Relaxed structures: Pm-3n W(100) on P4/nmm BiOF(001)

1 cell of W(100) on 2 of BiOF(001), with [001] along [110]; the film is strained by +4.7% and +4.7% in the plane and −2.4% along its normal. The learned potential PET-MAD placed the film on the substrate, for up to three pairs of terminations. DFT then relaxed up to 6 Å on each side of the interface, with the rest of the substrate held and the rest of the film rigid, and the same atoms of each slab alone.

The interface (Bi12F12O12W20), relaxed in r2SCAN+rVV10:
56
Lattice="3.7289 3.7289 0 -3.7289 3.7289 0 0 0 43.2" pbc="T T F"
F -1.728 3.902 6.858
F 2.001 3.902 6.858
Bi -0.102 1.746 7.682
Bi -0.102 5.475 7.682
O 1.844 1.847 8.991
O -0.016 3.707 8.99
O 1.844 5.576 8.991
O -0.016 7.436 8.99
Bi -1.91 3.669 10.278
Bi 1.819 3.669 10.278
F 0.049 1.938 11.152
F 0.049 5.666 11.152
F -1.864 3.729 13.032
F 1.864 3.729 13.032
Bi 0 1.864 13.882
Bi 0 5.593 13.882
O 0 0 15.179
O -1.864 1.864 15.179
O 1.864 1.864 15.179
O 0 3.729 15.179
Bi -1.864 3.729 16.476
Bi 1.864 3.729 16.476
F 0 1.864 17.326
F 0 5.593 17.326
F -1.871 3.716 19.189
F 1.874 3.736 19.224
Bi -0.006 1.866 20.047
Bi -0.001 5.599 20.079
O 0.016 0.019 21.362
O 1.845 1.85 21.357
O -1.849 1.882 21.362
O -0.017 3.714 21.357
Bi 1.863 3.73 22.638
Bi -1.863 3.733 22.67
F -0.008 5.587 23.313
F 0.01 1.877 23.717
W 0.009 5.604 25.426
W 0.951 2.819 25.629
W 2.788 4.655 25.619
W -1.865 3.731 26.382
W 0.003 1.87 27.876
W 0.922 4.68 27.887
W -0.914 6.517 27.886
W -1.858 3.737 28.987
W -0.925 0.941 30.292
W 0.932 2.801 30.293
W 0.004 5.602 30.293
W -1.857 3.733 31.512
W 0.008 1.872 32.752
W 0.929 4.677 32.752
W -0.913 6.521 32.751
W -1.858 3.736 33.997
W -0.927 0.934 35.106
W 0.947 2.811 35.104
W 0.012 5.606 35.318
W -1.852 3.745 36.311

The strained slab of Pm-3n W(100) alone (W20), relaxed in r2SCAN+rVV10:
20
Lattice="3.7289 3.7289 0 -3.7289 3.7289 0 0 0 24" pbc="T T F"
W -0.006 5.605 6.56
W 0.943 2.827 6.668
W 2.776 4.656 6.663
W -1.873 3.733 7.458
W -0.005 1.871 8.924
W 0.914 4.681 8.942
W -0.92 6.516 8.94
W -1.868 3.737 10.058
W -0.933 0.941 11.348
W 0.924 2.801 11.349
W -0.004 5.601 11.349
W -1.865 3.733 12.568
W 0 1.872 13.807
W 0.921 4.677 13.807
W -0.921 6.521 13.806
W -1.866 3.736 15.053
W 0.939 2.811 16.16
W 2.794 4.663 16.161
W 0.004 5.605 16.374
W -1.861 3.745 17.367

The interface (Bi12F12O12W20), relaxed in r2SCAN+rVV10:
56
Lattice="3.7289 3.7289 0 -3.7289 3.7289 0 0 0 43.2" pbc="T T F"
F -1.728 3.902 6.918
F 2.001 3.902 6.918
Bi -0.102 1.746 7.742
Bi -0.102 5.475 7.742
O -0.016 3.707 9.05
O -0.016 7.436 9.05
O 1.844 1.847 9.051
O 1.844 5.576 9.051
Bi -1.91 3.669 10.338
Bi 1.819 3.669 10.338
F 0.049 1.938 11.212
F 0.049 5.666 11.212
F -1.864 3.729 13.092
F 1.864 3.729 13.092
Bi 0 1.864 13.942
Bi 0 5.593 13.942
O 0 0 15.239
O -1.864 1.864 15.239
O 1.864 1.864 15.239
O 0 3.729 15.239
Bi -1.864 3.729 16.536
Bi 1.864 3.729 16.536
F 0 1.864 17.386
F 0 5.593 17.386
F 1.811 3.607 19.286
F -1.873 3.822 19.268
Bi 0.089 1.843 20.144
Bi -0.008 5.556 20.108
O 0.028 3.718 21.424
O 1.857 5.551 21.36
O 0.018 7.415 21.419
O -1.822 5.57 21.453
Bi -1.799 3.632 22.713
Bi 1.945 3.753 22.712
F -0.291 1.862 23.426
F 0.208 5.569 23.572
W -0.407 5.322 25.552
W 2.033 3.5 26.679
W -2.652 4.499 26.769
W -0.718 2.669 26.874
W 0.276 5.417 27.885
W -0.678 0.731 29.181
W 1.193 2.629 29.178
W -1.621 3.564 29.19
W 0.262 5.413 30.427
W -0.662 2.616 31.62
W 2.139 3.545 31.622
W -2.521 4.477 31.62
W 0.275 5.41 32.918
W -0.665 0.742 34.02
W 1.212 2.621 34.02
W -1.59 3.548 34.037
W 0.279 5.411 35.522
W -0.659 2.622 36.282
W 2.144 3.55 36.331
W -2.501 4.46 36.286

The strained slab of Pm-3n W(100) alone (W20), relaxed in r2SCAN+rVV10:
20
Lattice="3.7289 3.7289 0 -3.7289 3.7289 0 0 0 24" pbc="T T F"
W 0.124 5.459 6.625
W 2.098 3.506 7.665
W -0.692 2.557 7.826
W -2.571 4.44 7.784
W 0.236 5.355 8.953
W 1.173 2.567 10.171
W -1.635 3.501 10.202
W 3.027 4.422 10.174
W 0.242 5.355 11.472
W -0.692 2.561 12.64
W 2.109 3.49 12.642
W -2.552 4.421 12.64
W 0.244 5.355 13.938
W 1.182 2.565 15.04
W 3.034 4.415 15.04
W -1.621 3.493 15.057
W 0.249 5.355 16.541
W -0.69 2.566 17.301
W -2.532 4.405 17.306
W 2.114 3.495 17.351
